Relaxed structures from a DFT study of a free-standing 1.91 nm thick (111) film of Au (Fm-3m); 8 atomic layers

They can include metastable forms, forms that only their symmetry keeps from distorting, and reference structures, such as a clean host or a free molecule. Many lattices were held, and may come from another functional.

A film (8 Au atoms), relaxed in PBEsol:
8
Lattice="2.9184 0 0 1.4592 2.5274 0 0 0 31.7" pbc="T T F"
Au 1.459 0.842 7.735
Au 0 0 10.076
Au 2.918 1.685 12.379
Au 1.459 0.842 14.693
Au 0 0 17.007
Au 2.918 1.685 19.321
Au 1.459 0.842 21.624
Au 0 0 23.965

A film (8 Au atoms), relaxed in r2SCAN:
8
Lattice="2.9184 0 0 1.4592 2.5274 0 0 0 31.7" pbc="T T F"
Au 1.459 0.842 7.515
Au 0 0 9.927
Au 2.918 1.685 12.295
Au 1.459 0.842 14.662
Au 0 0 17.038
Au 2.918 1.685 19.405
Au 1.459 0.842 21.773
Au 0 0 24.185
